Relaxed structures: P-4m2 InGaP2(112) [zincblende (110)] on P42/mnm ZnF2(100)

1 cell of InGaP2(112) on 3 of ZnF2(100), with [1-10] along [01-1]; the film is strained by +1.6% and −4.2% in the plane and +0.7% along its normal. The learned potential PET-MAD placed the film on the substrate, for up to three pairs of terminations. DFT then relaxed up to 6 Å on each side of the interface, with the rest of the substrate held and the rest of the film rigid, and the same atoms of each slab alone.

The strained slab of P-4m2 InGaP2(112) [zincblende (110)] alone (11 Ga, 11 In and 22 P atoms), relaxed in r2SCAN+rVV10:
44
Lattice="3.132 4.683 0 -6.264 4.683 0 0 0 34.56" pbc="T T F"
P -2.896 4.836 6.867
P -0.075 2.453 7.048
Ga -0.756 4.582 7.646
In -3.918 6.997 7.559
In -3.675 3.799 9.075
P 0.232 6.073 9.139
Ga -0.566 1.441 9.151
P -3.027 8.53 9.314
P 0.211 2.563 11.124
Ga -3.715 7.284 11.24
P -3.068 4.989 11.271
In -0.578 4.957 11.261
Ga -3.738 3.815 13.235
P -2.935 8.434 13.155
In -0.575 1.466 13.255
P 0.074 6.215 13.332
P -2.955 4.938 15.175
Ga -0.626 5.001 15.255
In -3.727 7.335 15.275
P 0.054 2.718 15.351
P 0.156 6.123 17.195
Ga -0.647 1.504 17.274
In -3.748 3.838 17.295
P -3.099 8.587 17.371
P 0.136 2.627 19.215
In -0.636 5.024 19.315
Ga -3.799 7.373 19.294
P -3.119 5.09 19.391
P -3.017 8.496 21.234
In -0.657 1.527 21.335
Ga -3.82 3.876 21.314
P -0.008 6.276 21.411
P -3.058 4.958 23.285
Ga -0.722 5.043 23.303
In -3.791 7.368 23.326
P -0.017 2.761 23.441
P 0.083 6.192 25.232
Ga -0.727 1.554 25.393
P -3.187 8.628 25.439
In -3.831 3.903 25.491
Ga -4.111 7.093 26.935
In -0.874 4.729 26.991
P -0.072 2.434 27.513
P -3.223 5.101 27.685
